Relaxed point defects in Ba2Cu2Se2SO4 (C2)

Each is one defect in a periodic cell, named by the atoms that it adds and removes. Nearby atoms may have rearranged, and its site needn't be the most stable one. Unless it was free, the lattice is the bulk crystal's, which may come from another functional.

One interstitial Cu atom (Ba10Cu11O20S5Se10, charge -3), loosely relaxed in r2SCAN:
56
Lattice="-0.2794 8.5263 4.265 -0.5588 -4.2631 8.5301 11.0157 2.1316 0.0692" pbc="T T T"
S 10.992 2.229 0.126
O 0.84 0.888 0.938
Cu 5.392 1.416 0.856
Ba 8.228 3.706 1.25
Ba 2.092 5.729 2.907
Cu 4.884 3.672 3.128
Ba 2.361 1.224 3.233
Se 6.527 1.492 3.168
O 0.554 -0.86 3.438
O 9.891 3.031 3.458
Se 7.227 6.059 3.487
O 10.164 7.231 3.514
O 0.737 3.33 3.753
S 10.68 2.119 4.319
S -0.176 4.236 4.438
Cu 5.008 5.712 4.48
O 0.509 0.796 5.149
O 9.715 1.326 5.091
O 9.765 9.969 5.186
Se 3.943 -0.811 5.269
Cu 5.234 1.343 5.294
O 0.634 5.156 5.284
O 9.848 5.668 5.326
Se 3.883 7.736 5.263
Se 3.914 3.538 5.383
Ba 8.001 3.624 5.466
Ba 8.16 -0.676 5.598
Ba 8.261 7.956 5.739
Cu 5.068 -1.457 7.333
Ba 2.236 5.672 7.298
Ba 2.076 -2.809 7.37
Ba 2.371 1.317 7.406
Se 6.452 1.558 7.415
O 0.34 -0.706 7.468
O 9.54 3.018 7.509
Cu 5.116 7.796 7.482
Cu 5.169 3.65 7.641
Se 6.506 5.749 7.637
O 0.514 3.472 7.75
O 9.65 -1.125 7.79
O 9.746 7.254 7.799
S 10.428 2.197 8.359
S -0.397 4.279 8.571
O 0.16 1.021 9.137
O 9.59 1.352 9.223
Cu 4.512 -0.46 9.336
O 0.442 5.183 9.392
O 9.744 5.617 9.505
Se 3.607 3.562 9.608
Cu 5.108 5.5 9.673
Se 2.307 -0.974 9.824
Ba 8.052 3.57 9.757
Cu 4.779 1.567 10.501
Se 6.647 5.539 11.715
Cu 4.909 3.79 11.816
O 0.005 3.524 12.013

One interstitial Cu atom (Ba10Cu11O20S5Se10, charge -2, atomic moments summing to 0.5 μB), loosely relaxed in r2SCAN:
56
Lattice="-0.2794 8.5263 4.265 -0.5588 -4.2631 8.5301 11.0157 2.1316 0.0692" pbc="T T T"
S 0.022 0.018 0.034
O 0.877 0.884 0.861
Cu 5.518 2.043 0.957
Ba 8.437 3.678 1.405
Cu 5.283 3.76 2.916
Ba 2.219 5.621 2.857
Ba 2.388 1.344 3.037
Se 6.533 1.433 3.231
O 0.588 -0.87 3.428
O 9.921 3.009 3.497
O 0.688 3.359 3.502
O 10.09 7.266 3.509
Se 7.226 6.051 3.698
Cu 5.419 8.077 3.755
S 10.73 2.094 4.332
S -0.186 4.212 4.322
Cu 4.964 5.577 4.642
O 0.573 0.789 5.135
O 9.779 1.303 5.124
Se 3.668 -0.795 5.211
O 0.691 5.061 5.172
O 9.915 5.578 5.231
O 9.858 9.897 5.219
Cu 5.232 1.142 5.285
Se 3.961 3.434 5.273
Se 3.789 7.627 5.392
Ba 8.004 3.576 5.545
Ba 8.207 -0.709 5.639
Ba 8.268 7.959 5.799
Cu 5.116 -0.989 7.106
Ba 2.085 -2.998 7.215
Ba 2.167 1.385 7.241
Ba 2.156 5.586 7.24
O 0.19 -0.83 7.512
Se 6.258 1.378 7.525
Cu 5.109 3.66 7.531
Cu 5.09 7.742 7.573
O 9.481 3.004 7.66
O 0.415 3.372 7.725
Se 6.516 5.696 7.703
O 9.638 -1.252 7.772
O 9.673 7.162 7.805
S 10.385 2.131 8.45
S -0.473 4.176 8.566
Cu 4.876 0.214 9.17
O 0.247 0.885 9.179
Se 2.808 -1.012 9.382
O 9.532 1.358 9.367
O 0.373 5.084 9.367
Se 3.669 3.607 9.549
O 9.683 5.514 9.513
Cu 4.903 5.764 9.519
Ba 7.873 3.578 9.906
Cu 4.748 1.867 10.79
Se 6.261 5.687 11.896
O 0.054 3.441 12

One interstitial Cu atom (Ba10Cu11O20S5Se10, charge -4, atomic moments summing to 0.6 μB), relaxed in r2SCAN:
56
Lattice="-0.2794 8.5263 4.265 -0.5588 -4.2631 8.5301 11.0157 2.1316 0.0692" pbc="T T T"
S 10.979 2.259 0.142
O 0.81 0.91 0.974
Cu 5.238 1.296 1.045
Ba 8.251 3.7 1.226
Se 2.914 3.215 1.39
Ba 2.039 5.786 2.907
Se 6.615 1.427 3.188
Cu 4.567 3.99 3.252
Ba 2.362 1.176 3.356
O 9.84 2.974 3.431
Se 7.316 5.997 3.374
O 0.533 -0.887 3.46
O 10.191 7.271 3.513
O 0.699 3.314 3.716
S 10.643 2.097 4.316
Cu 5.08 6.123 4.324
S -0.173 4.238 4.422
O 0.435 0.811 5.137
O 9.689 1.309 5.106
Cu 5.279 1.265 5.25
O 9.759 9.973 5.181
O 0.664 5.125 5.275
O 9.835 5.69 5.308
Se 3.998 -0.889 5.351
Se 3.849 3.328 5.434
Ba 8.013 3.626 5.446
Se 3.651 7.699 5.395
Ba 8.134 -0.682 5.532
Ba 8.225 7.942 5.646
Ba 2.238 5.587 7.327
Ba 2.052 -2.827 7.402
Se 6.503 1.57 7.383
Cu 5.087 7.837 7.415
Cu 5.064 -1.749 7.498
O 0.431 -0.679 7.451
O 9.621 3.042 7.492
Se 6.474 5.74 7.549
Ba 2.619 1.203 7.559
Cu 5.168 3.642 7.616
O 0.482 3.476 7.723
O 9.656 -1.088 7.798
O 9.71 7.252 7.775
S -0.499 0.098 8.268
S -0.429 4.274 8.544
O 0.268 1.05 9.103
O 9.689 1.389 9.214
O 0.399 5.175 9.385
Cu 4.597 -0.553 9.462
O 9.715 5.602 9.474
Se 3.6 3.58 9.615
Cu 5.121 5.536 9.602
Ba 8.041 3.536 9.68
Cu 4.774 1.611 10.446
Se 6.835 5.552 11.61
Cu 4.839 4.123 11.755
O 0 3.565 12.024

One interstitial O atom (Ba10Cu10O21S5Se10, charge -2), loosely relaxed in r2SCAN:
56
Lattice="-0.2794 8.5263 4.265 -0.5588 -4.2631 8.5301 11.0157 2.1316 0.0692" pbc="T T T"
O 0.828 0.788 0.799
Cu 5.454 1.46 1.011
Ba 8.841 3.496 1.44
Cu 5.747 3.763 2.63
Ba 2.275 1.402 3.004
Ba 2.44 5.623 3.03
Se 6.725 1.491 3.145
O 0.561 3.409 3.394
O 9.785 7.164 3.429
O 0.512 -0.833 3.475
O 9.895 3.04 3.736
Se 6.358 5.798 3.911
S 10.677 6.354 4.288
S -0.276 -0.041 4.428
Cu 5.059 1.392 4.89
O 0.499 5.145 5.014
O 9.957 9.663 5.012
Se 3.734 -0.814 5.094
O 0.655 0.762 5.238
O 9.827 5.56 5.178
O 9.844 1.281 5.32
Se 3.631 3.56 5.301
Se 3.669 7.851 5.281
Ba 8.055 -0.699 5.634
Ba 8.017 3.615 5.641
Ba 8.125 7.816 5.637
Cu 4.972 5.702 5.83
Se 6.09 1.511 7.021
Ba 2.042 -2.769 7.2
Ba 1.893 5.669 7.216
Ba 2.28 1.392 7.282
Cu 4.96 7.917 7.397
Cu 4.959 3.708 7.461
O 9.698 -1.389 7.636
O 0.413 -0.731 7.669
O 0.314 3.391 7.689
O 9.618 3.021 7.761
Se 6.374 5.713 7.807
O 9.58 7.198 7.771
Cu 5.474 -0.443 8.351
S -0.479 0.075 8.513
S 10.415 6.293 8.612
O 0.371 0.96 9.336
O 9.7 1.362 9.442
O 0.246 5.045 9.39
O 9.511 5.485 9.424
Se 3.35 -0.819 9.546
Se 3.456 3.573 9.551
O 6.488 0.787 9.765
Ba 7.663 3.229 9.829
Cu 4.835 5.66 9.792
Cu 4.88 1.804 9.945
Cu 4.715 3.719 11.816
O 0.219 3.411 11.867
Se 6.13 5.759 11.884
S -0.752 4.14 12.681

One interstitial O atom (Ba10Cu10O21S5Se10, charge -1, atomic moments summing to 0.9 μB), loosely relaxed in r2SCAN:
56
Lattice="-0.2794 8.5263 4.265 -0.5588 -4.2631 8.5301 11.0157 2.1316 0.0692" pbc="T T T"
O 0.826 0.799 0.802
Cu 5.446 1.468 1.025
Ba 8.85 3.534 1.456
Cu 5.745 3.664 2.599
Ba 2.26 1.387 2.986
Ba 2.394 5.616 3.023
Se 6.746 1.464 3.171
O 0.564 3.401 3.395
O 9.798 7.168 3.43
O 0.523 -0.862 3.476
O 9.913 3.018 3.716
Se 6.437 5.745 3.851
S 10.681 6.347 4.289
S -0.266 -0.063 4.419
Cu 5.053 1.398 4.897
O 0.503 5.132 5.024
O 9.939 9.692 5.041
Se 3.737 -0.794 5.083
O 0.661 0.741 5.231
O 9.822 5.555 5.172
O 9.847 1.267 5.314
Se 3.689 3.53 5.29
Se 3.676 7.814 5.276
Ba 8.077 -0.712 5.625
Ba 8.151 7.825 5.631
Ba 8.064 3.582 5.651
Cu 4.989 5.714 5.782
Se 6.083 1.52 7.056
Ba 2.028 -2.773 7.187
Ba 1.906 5.656 7.212
Ba 2.265 1.399 7.286
Cu 4.961 7.917 7.398
Cu 4.94 3.718 7.474
O 9.68 -1.374 7.653
O 0.392 -0.743 7.674
O 0.309 3.378 7.686
Se 6.419 5.715 7.747
O 9.613 3.024 7.758
O 9.585 7.192 7.767
Cu 5.503 -0.438 8.34
S -0.49 0.073 8.513
S 10.416 6.285 8.608
O 0.363 0.956 9.332
O 9.674 1.379 9.447
O 0.247 5.031 9.388
O 9.506 5.481 9.423
Se 3.321 -0.834 9.539
Se 3.483 3.582 9.536
O 6.362 0.797 9.674
Cu 4.836 5.705 9.701
Ba 7.685 3.326 9.822
Cu 4.857 1.868 10.234
O 0.188 3.412 11.878
Cu 4.691 3.8 11.9
Se 6.129 5.783 11.859
S -0.768 4.154 12.694

One interstitial Se atom (Ba10Cu10O20S5Se11, charge +2), loosely relaxed in r2SCAN:
56
Lattice="-0.2794 8.5263 4.265 -0.5588 -4.2631 8.5301 11.0157 2.1316 0.0692" pbc="T T T"
Cu 5.229 1.365 0.543
O 0.668 0.792 0.838
Ba 7.912 3.426 1.245
Se -0.135 2.091 2.167
Ba 2.288 5.715 3.027
Ba 2.888 1.337 3.109
Cu 5.266 3.784 3.281
Se 6.769 5.692 3.349
Se 6.476 1.392 3.433
O 0.846 -0.799 3.482
O 10.086 2.955 3.531
O 0.414 3.603 3.527
O 9.704 7.42 3.619
S -0.002 -0.038 4.378
S 10.544 6.581 4.481
O 0.796 0.931 5.121
O 10.061 1.347 5.24
O 0.469 5.274 5.168
O 9.61 9.849 5.18
Se 3.822 -0.805 5.31
Se 3.829 3.577 5.29
Cu 5.198 5.64 5.337
O 9.7 5.732 5.305
Se 3.859 7.748 5.254
Ba 8.122 -0.644 5.541
Cu 5.23 1.442 5.556
Ba 8.131 3.53 5.569
Ba 7.879 7.873 5.688
Ba 1.934 -2.844 7.204
Ba 2.259 1.538 7.275
Ba 2.087 5.641 7.265
Cu 4.985 -0.816 7.426
O 0.533 -0.634 7.603
O 9.723 3.107 7.647
O 0.327 3.504 7.62
Cu 5.07 3.543 7.59
Se 6.453 5.578 7.554
Cu 5.051 7.558 7.595
Se 6.364 1.4 7.682
O 9.598 7.34 7.728
O 9.415 -1.25 7.762
S -0.379 0.183 8.396
S 10.441 6.424 8.535
O 0.406 1.048 9.287
O 9.756 1.442 9.308
O 0.275 5.137 9.348
O 9.536 5.613 9.362
Cu 4.88 5.579 9.47
Se 3.6 -0.73 9.551
Se 3.462 3.535 9.561
Cu 4.859 1.524 9.806
Ba 7.917 3.564 9.832
Cu 4.716 3.503 11.692
Se 6.141 5.609 11.687
O -0.159 3.423 11.944
S 9.92 6.32 12.809

One interstitial Se atom (Ba10Cu10O20S5Se11, charge -2), loosely relaxed in r2SCAN:
56
Lattice="-0.2794 8.5263 4.265 -0.5588 -4.2631 8.5301 11.0157 2.1316 0.0692" pbc="T T T"
O 0.798 0.811 0.714
Cu 5.381 2.005 0.85
Ba 8.702 3.467 1.283
Ba 2.304 5.546 2.891
Ba 2.155 1.212 3.048
Se 6.59 1.259 3.031
Cu 4.997 3.214 3.011
O 0.546 3.362 3.362
O 9.833 7.174 3.387
O 0.465 -0.99 3.51
O 9.892 2.932 3.509
Se 6.61 6.21 4.012
Cu 5.284 8.259 4.098
S 10.673 6.321 4.247
S 10.64 2.013 4.408
Cu 5.071 1.391 4.905
O 0.501 5.086 5.01
O 9.92 9.72 5.006
Se 3.709 3.508 5.111
O 9.809 5.534 5.129
O 0.486 0.713 5.191
O 9.658 1.269 5.186
Se 3.734 -0.746 5.258
Ba 7.988 3.633 5.435
Se 3.445 7.6 5.407
Ba 8.036 -0.75 5.547
Cu 4.953 5.647 5.704
Ba 8.351 7.919 5.789
Se 6.362 1.574 6.99
Ba 2.078 -2.911 7.16
Ba 1.871 5.567 7.219
Ba 2.189 1.3 7.296
Cu 4.975 3.612 7.307
O 0.193 -0.809 7.517
Cu 4.933 7.67 7.457
O 9.631 -1.403 7.579
Cu 5.32 -0.523 7.593
O 9.479 3.029 7.647
O 0.299 3.273 7.719
Se 6.446 5.631 7.678
O 9.605 7.09 7.816
S 10.363 2.151 8.44
S 10.422 6.18 8.657
O 0.213 0.861 9.224
O 9.478 1.339 9.305
Se 3.448 3.693 9.276
O 0.245 4.929 9.426
Se 2.692 -1.131 9.54
O 9.507 5.383 9.466
Cu 4.849 5.769 9.523
Ba 7.641 3.37 9.811
Se 5.401 0.418 9.853
Cu 4.675 2.439 10.713
O 0.142 3.38 11.829
Se 6.061 5.766 11.761
S -0.791 4.162 12.63

One interstitial Se atom (Ba10Cu10O20S5Se11, charge -1, atomic moments summing to 0.7 μB), loosely relaxed in r2SCAN:
56
Lattice="-0.2794 8.5263 4.265 -0.5588 -4.2631 8.5301 11.0157 2.1316 0.0692" pbc="T T T"
O 0.85 0.878 0.605
Ba 8.764 3.449 1.149
Cu 5.4 1.843 1.164
Se 6.163 4.704 1.896
Ba 2.178 1.281 2.891
Ba 2.319 5.546 2.855
Se 6.615 1.163 3.133
O 0.376 -0.972 3.335
Cu 5.094 3.105 3.295
O 0.564 3.36 3.306
O 9.787 2.94 3.44
O 9.831 7.151 3.358
Cu 5.282 8.343 4.131
Se 6.584 6.344 4.158
S 10.669 6.282 4.207
S 10.589 2.018 4.286
O 10.005 9.754 4.903
O 0.478 0.712 5.03
Cu 5.054 1.227 5.027
O 0.473 5.047 4.994
Se 3.615 -0.774 5.061
O 9.649 1.263 5.112
Se 3.692 3.518 5.143
O 9.802 5.469 5.059
Ba 7.932 3.581 5.446
Se 3.428 7.609 5.35
Ba 7.976 -0.759 5.553
Cu 4.908 5.606 5.753
Ba 8.51 7.983 5.809
Ba 2.127 -2.859 7.077
Ba 2.08 1.349 7.125
Se 6.189 1.455 7.175
Ba 1.848 5.591 7.187
Cu 4.974 3.586 7.393
Cu 4.91 7.593 7.411
O 9.703 -1.391 7.461
O 0.198 -0.807 7.46
O 9.476 3.021 7.615
O 0.261 3.291 7.672
Se 6.436 5.592 7.698
O 9.533 7.068 7.866
Cu 5.11 -0.43 8.179
S 10.375 2.145 8.398
S 10.413 6.174 8.658
O 0.238 0.848 9.175
Se 2.974 -0.966 9.331
O 9.499 1.337 9.273
Se 3.404 3.619 9.283
O 0.26 4.937 9.382
O 9.55 5.352 9.496
Cu 4.793 5.754 9.513
Ba 7.696 3.413 9.829
Cu 4.725 2.546 10.766
O 0.237 3.413 11.753
Se 5.934 5.894 11.792
S -0.713 4.197 12.524

One interstitial S atom (Ba10Cu10O20S6Se10, charge -2), loosely relaxed in r2SCAN:
56
Lattice="-0.2794 8.5263 4.265 -0.5588 -4.2631 8.5301 11.0157 2.1316 0.0692" pbc="T T T"
O 0.893 0.899 0.694
Cu 5.294 1.274 1.153
Ba 8.89 3.499 1.227
S 6.39 4.735 1.909
Ba 2.53 5.632 2.938
Ba 2.217 1.301 2.982
Cu 5.155 3.181 3.034
Se 6.746 1.292 3.214
O 0.442 -0.947 3.42
O 0.698 3.443 3.386
O 9.957 7.223 3.444
O 9.881 2.989 3.552
S -0.206 4.243 4.221
Se 6.654 6.478 4.233
S 10.663 2.039 4.386
O 10.069 9.763 4.909
Cu 5.115 1.352 5.011
Se 3.763 -0.748 5.132
O 0.571 0.711 5.135
O 0.629 5.144 5.058
O 9.722 1.287 5.204
Se 3.815 3.549 5.171
O 9.965 5.555 5.158
Se 3.56 7.773 5.327
Ba 7.971 3.77 5.458
Ba 8.011 -0.731 5.617
Cu 5.003 5.742 5.759
Ba 8.522 8.034 5.87
Ba 2.095 -2.714 7.147
Ba 2.15 1.4 7.195
Se 6.32 1.528 7.161
Cu 5.028 3.717 7.346
Ba 2.012 5.64 7.268
Cu 4.997 7.807 7.385
O 9.81 -1.339 7.499
O 0.266 -0.712 7.561
O 9.555 3.121 7.699
O 0.37 3.363 7.722
Se 6.397 5.66 7.853
O 9.582 7.082 7.919
S 10.444 2.258 8.497
Cu 5.274 -0.695 8.562
S -0.522 4.09 8.639
Cu 4.884 1.886 9.045
O 0.333 0.947 9.259
O 9.574 1.445 9.374
O 0.336 5.015 9.411
Se 3.047 -0.996 9.522
Se 3.479 3.632 9.586
O 9.663 5.385 9.558
Cu 4.886 5.717 9.816
Ba 7.665 3.39 10.019
O 0.345 3.471 11.813
Cu 4.655 3.909 11.875
Se 6.101 5.896 11.954
S -0.637 4.227 12.573

One interstitial S atom (Ba10Cu10O20S6Se10, charge -1, atomic moments summing to 0.7 μB), loosely relaxed in r2SCAN:
56
Lattice="-0.2794 8.5263 4.265 -0.5588 -4.2631 8.5301 11.0157 2.1316 0.0692" pbc="T T T"
O 0.886 0.882 0.72
Cu 5.332 1.349 1.165
Ba 8.844 3.509 1.268
S 6.368 4.8 2.055
Ba 2.524 5.633 2.933
Ba 2.228 1.313 2.975
Cu 5.178 3.128 3.063
Se 6.777 1.281 3.235
O 0.466 -0.938 3.432
O 0.68 3.433 3.367
O 9.933 7.218 3.438
O 9.888 2.985 3.562
Se 6.561 6.406 4.083
S -0.223 4.228 4.205
S 10.682 2.044 4.393
O 0.613 5.12 5.047
O 10.047 9.754 4.975
Se 3.766 -0.751 5.128
O 0.584 0.727 5.14
Cu 5.128 1.328 5.051
O 9.933 5.542 5.134
O 9.744 1.294 5.222
Se 3.846 3.545 5.172
Se 3.606 7.794 5.315
Ba 8.013 3.695 5.525
Ba 8.078 -0.745 5.606
Cu 5.008 5.747 5.756
Ba 8.453 7.962 5.802
Ba 2.047 -2.733 7.125
Ba 2.133 1.404 7.197
Se 6.317 1.442 7.227
Ba 1.994 5.653 7.249
Cu 5.021 3.715 7.362
Cu 5.005 7.813 7.392
O 9.778 -1.365 7.548
O 0.265 -0.725 7.58
O 9.545 3.098 7.723
O 0.366 3.355 7.71
Se 6.419 5.664 7.805
O 9.599 7.104 7.859
Cu 5.264 -0.548 8.418
S 10.442 2.236 8.52
S -0.53 4.105 8.601
Cu 4.891 1.88 9.07
O 0.325 0.935 9.278
O 9.572 1.422 9.392
O 0.321 5.017 9.393
Se 3.136 -0.963 9.488
O 9.629 5.419 9.52
Se 3.499 3.654 9.574
Cu 4.903 5.758 9.806
Ba 7.727 3.452 9.963
O 0.309 3.441 11.843
Cu 4.633 3.993 11.858
Se 6.129 5.902 11.975
S -0.66 4.202 12.616

Ba in place of one Cu atom (Ba11Cu9O20S5Se10, charge +1), loosely relaxed in r2SCAN:
55
Lattice="-0.2794 8.5263 4.265 -0.5588 -4.2631 8.5301 11.0157 2.1316 0.0692" pbc="T T T"
O 0.8 0.918 0.766
Cu 5.82 0.654 1.028
Ba 8.494 3.542 1.279
Ba 2.116 1.272 2.903
Ba 2.239 5.843 2.901
Se 7.084 1.069 3.11
Ba 5.143 3.22 3.125
O 0.429 -0.878 3.323
Se 6.686 5.818 3.371
O 10.065 7.136 3.445
O 9.817 3.022 3.487
O 0.866 3.432 3.47
S 10.62 2.071 4.289
S -0.105 4.188 4.27
O 0.538 0.75 5.037
O 9.867 9.836 5.026
Se 3.93 -0.529 5.103
O 0.646 5.128 5.133
O 9.725 1.322 5.161
O 10.049 5.465 5.16
Se 3.64 7.789 5.215
Cu 5.195 5.864 5.446
Ba 8.026 -0.695 5.605
Ba 8.429 7.704 5.57
Ba 8.178 3.597 5.688
Se 3.729 3.68 5.674
Cu 4.834 1.523 6.085
Ba 1.742 1.591 7.139
Ba 2.069 -2.677 7.239
Ba 2.002 5.774 7.344
Cu 5.027 -0.707 7.371
Cu 5.097 7.742 7.357
Se 6.433 5.631 7.62
O 9.582 -1.213 7.679
O 0.259 -0.792 7.68
Se 6.531 1.453 7.732
O 9.583 3.047 7.773
Cu 5.08 3.539 7.793
O 0.314 3.576 7.798
O 9.557 7.32 7.849
S 10.408 2.136 8.61
S 10.428 6.497 8.709
Se 3.342 -0.316 9.097
O 0.224 0.878 9.391
O 9.513 1.337 9.447
O 0.248 5.271 9.451
O 9.563 5.669 9.549
Cu 4.833 1.661 9.578
Se 3.421 3.707 9.595
Cu 4.877 5.736 9.602
Ba 7.939 3.651 9.954
Cu 4.737 3.586 11.644
O 0.09 3.557 11.839
Se 6.062 5.735 11.847
S 10.171 6.434 12.747

Ba in place of one Cu atom (Ba11Cu9O20S5Se10, charge -1), loosely relaxed in r2SCAN:
55
Lattice="-0.2794 8.5263 4.265 -0.5588 -4.2631 8.5301 11.0157 2.1316 0.0692" pbc="T T T"
O 0.809 0.975 0.766
Ba 8.33 3.502 1.258
Ba 2.261 1.303 2.904
Ba 2.208 5.827 2.898
Se 6.953 1.139 3.176
O 0.466 -0.907 3.296
Ba 5.085 3.413 3.255
Se 6.887 5.794 3.316
O 9.849 2.999 3.417
O 0.788 3.414 3.437
O 10.034 7.167 3.443
S 10.648 2.062 4.23
S -0.155 4.181 4.251
O 0.551 0.745 4.993
Se 3.839 -0.657 5.099
O 9.74 1.316 5.104
O 0.617 5.098 5.124
O 9.987 5.469 5.143
O 9.84 9.928 5.065
Se 3.415 7.738 5.2
Cu 5.579 6.519 5.313
Cu 5.517 8.987 5.386
Ba 8.003 -0.69 5.605
Ba 8.127 3.571 5.61
Ba 8.463 7.801 5.625
Se 3.517 3.421 5.721
Cu 4.792 1.391 6
Ba 1.653 1.449 7.201
Ba 2.177 -2.734 7.302
Ba 2.066 5.72 7.304
Cu 5.07 -0.661 7.37
Se 6.373 5.509 7.509
Cu 5.146 7.685 7.47
O 9.574 -1.163 7.681
O 0.223 -0.885 7.72
Se 6.52 1.439 7.67
O 9.577 2.981 7.73
Cu 5.038 3.444 7.723
O 0.305 3.536 7.821
O 9.578 7.313 7.896
S 10.438 -2.027 8.503
S 10.346 2.059 8.61
S -0.568 4.346 8.674
Se 3.383 -0.316 9.123
O 0.137 0.797 9.423
O 9.408 1.286 9.42
O 0.293 5.231 9.477
Cu 4.891 5.766 9.512
Se 3.462 3.668 9.635
O 9.572 5.659 9.586
Cu 4.899 1.68 9.66
Ba 7.89 3.656 9.914
Cu 4.803 3.499 11.7
Se 5.964 5.769 11.849
O 0.04 3.57 11.865

Ba in place of one O atom (Ba11Cu10O19S5Se10, charge +2), loosely relaxed in r2SCAN:
55
Lattice="-0.2794 8.5263 4.265 -0.5588 -4.2631 8.5301 11.0157 2.1316 0.0692" pbc="T T T"
Cu 5.265 1.421 0.77
Ba 8.139 3.392 1.269
Ba 0.73 2.19 1.484
Ba 2.307 5.723 3.039
O 0.74 -0.522 3.154
Cu 5.257 3.714 3.206
O 9.987 3.236 3.305
Se 6.601 5.719 3.33
Se 6.439 1.369 3.407
O 9.94 6.977 3.438
Ba 3.071 1.296 3.485
O 0.84 3.422 3.69
S -0.182 0.178 4.074
S -0.264 8.247 4.275
S -0.229 4.198 4.384
O 9.528 9.622 4.757
O 9.902 1.454 4.87
O 0.649 0.963 4.997
O 0.483 5.233 5.159
O 9.93 5.512 5.304
Se 3.719 7.835 5.277
Se 3.893 -0.886 5.438
Se 3.949 3.605 5.418
Ba 8.02 3.592 5.438
Cu 5.165 5.826 5.437
Ba 8.044 7.741 5.611
Ba 8.352 -0.553 5.727
Cu 5.309 1.367 5.712
Ba 2.003 -2.946 7.066
Ba 2.007 5.764 7.247
Ba 2.022 1.504 7.258
O 0.171 -0.699 7.503
O 9.566 3.267 7.535
Cu 4.977 -0.61 7.629
Se 6.487 5.606 7.62
Cu 5.119 7.54 7.577
O 0.368 3.526 7.701
Cu 5.055 3.589 7.66
O 9.595 7.306 7.656
Se 6.404 1.412 7.786
O 9.866 -1.112 7.99
S 10.287 2.309 8.35
S 10.426 6.459 8.53
O 9.294 1.477 9.093
O 0.116 0.862 9.292
O 0.194 5.267 9.312
O 9.528 5.667 9.369
Cu 4.919 5.533 9.528
Se 3.337 -0.804 9.572
Se 3.471 3.463 9.555
Cu 4.807 1.293 9.701
Ba 7.91 3.695 10.009
O -0.081 3.299 11.7
Cu 4.665 3.621 11.76
Se 6.038 5.716 11.786

Ba in place of one O atom (Ba11Cu10O19S5Se10, charge +1, atomic moments summing to 0.5 μB), loosely relaxed in r2SCAN:
55
Lattice="-0.2794 8.5263 4.265 -0.5588 -4.2631 8.5301 11.0157 2.1316 0.0692" pbc="T T T"
Cu 5.363 1.403 0.887
Ba 8.084 3.347 1.225
Ba 0.551 2.346 1.612
Ba 2.25 5.773 3.013
O 0.603 -0.659 3.141
Cu 5.201 3.823 3.18
Se 6.455 1.335 3.251
O 9.924 3.179 3.339
Se 6.742 5.713 3.288
O 10.17 6.788 3.316
Ba 3.065 1.309 3.386
O 1.013 3.326 3.974
S -0.247 0.085 4.082
S 10.701 10.464 4.374
S -0.149 4.135 4.454
O 9.494 9.592 4.623
O 9.813 1.413 4.914
O 0.636 0.848 4.969
O 0.421 5.271 5.206
O 9.918 5.506 5.328
Cu 5.17 5.875 5.329
Se 3.735 7.799 5.254
Se 3.916 -0.888 5.39
Se 4.031 3.643 5.393
Ba 7.933 3.552 5.427
Ba 8.109 7.726 5.647
Ba 8.24 -0.606 5.699
Cu 5.018 1.339 5.87
Ba 2.09 -2.899 7.159
Ba 1.997 1.552 7.175
Ba 2.082 5.772 7.276
O 9.679 3.352 7.407
O 0.224 -0.669 7.481
Cu 4.913 -0.626 7.641
Se 6.528 5.574 7.619
Cu 5.172 7.546 7.566
Cu 5.073 3.505 7.691
O 0.388 3.581 7.727
O 9.605 7.338 7.728
Se 6.422 1.401 7.763
O 9.792 -1.057 7.998
S 10.303 2.355 8.255
S -0.547 4.378 8.521
O 9.242 1.549 8.921
O 0.073 0.886 9.267
O 0.25 5.316 9.347
O 9.592 5.704 9.445
Cu 4.886 5.47 9.466
Se 3.331 -0.727 9.566
Se 3.46 3.448 9.565
Cu 4.762 1.337 9.712
Ba 7.993 3.735 10.052
Se 5.967 5.686 11.746
O -0.003 3.439 11.787
Cu 4.708 3.493 11.789

Ba in place of one Se atom (Ba11Cu10O20S5Se9, charge -2), loosely relaxed in r2SCAN:
55
Lattice="-0.2794 8.5263 4.265 -0.5588 -4.2631 8.5301 11.0157 2.1316 0.0692" pbc="T T T"
O 0.931 0.784 0.877
Cu 5.148 1.624 1.224
Ba 8.107 3.515 1.265
Cu 4.723 3.689 2.649
Ba 2.337 5.975 3.095
O 0.666 -0.808 3.338
O 9.935 3.034 3.335
Ba 2.915 0.936 3.407
Se 6.651 1.199 3.371
Se 6.817 5.726 3.393
O 0.763 3.49 3.548
O 10.027 7.271 3.479
S -0.235 0.042 4.131
S -0.194 4.294 4.324
O 0.623 0.912 4.971
O 9.863 1.395 5.046
O 9.808 9.898 5.144
Se 3.952 3.54 5.158
O 0.603 5.202 5.184
O 9.915 5.61 5.194
Se 3.924 7.68 5.236
Se 4.166 -0.863 5.394
Ba 8.063 3.531 5.415
Cu 5.269 5.618 5.42
Cu 5.315 1.448 5.544
Ba 8.169 7.838 5.617
Ba 8.136 -0.672 5.654
Ba 2.408 -2.917 7.101
Ba 2.213 1.566 7.128
Ba 2.157 5.664 7.27
O 0.259 -0.589 7.433
Cu 5.135 3.597 7.403
Cu 5.151 7.477 7.485
Se 6.475 1.492 7.642
O 9.515 3.231 7.566
Se 6.639 5.576 7.574
O 0.375 3.533 7.693
O 9.633 7.331 7.776
O 9.602 -1.082 7.879
S 10.38 2.356 8.34
S -0.523 4.329 8.539
S 10.433 -2.07 8.603
Cu 3.936 -0.574 8.77
O 0.25 1.076 9.137
O 9.581 1.498 9.235
Se 3.582 3.632 9.409
O 0.33 5.208 9.376
O 9.609 5.65 9.454
Cu 5.121 5.561 9.608
Ba 1.389 -1.185 9.829
Cu 4.492 1.44 9.924
Ba 7.882 3.588 9.89
Cu 4.86 3.477 11.67
Se 6.213 5.539 11.842
O -0.054 3.549 11.86
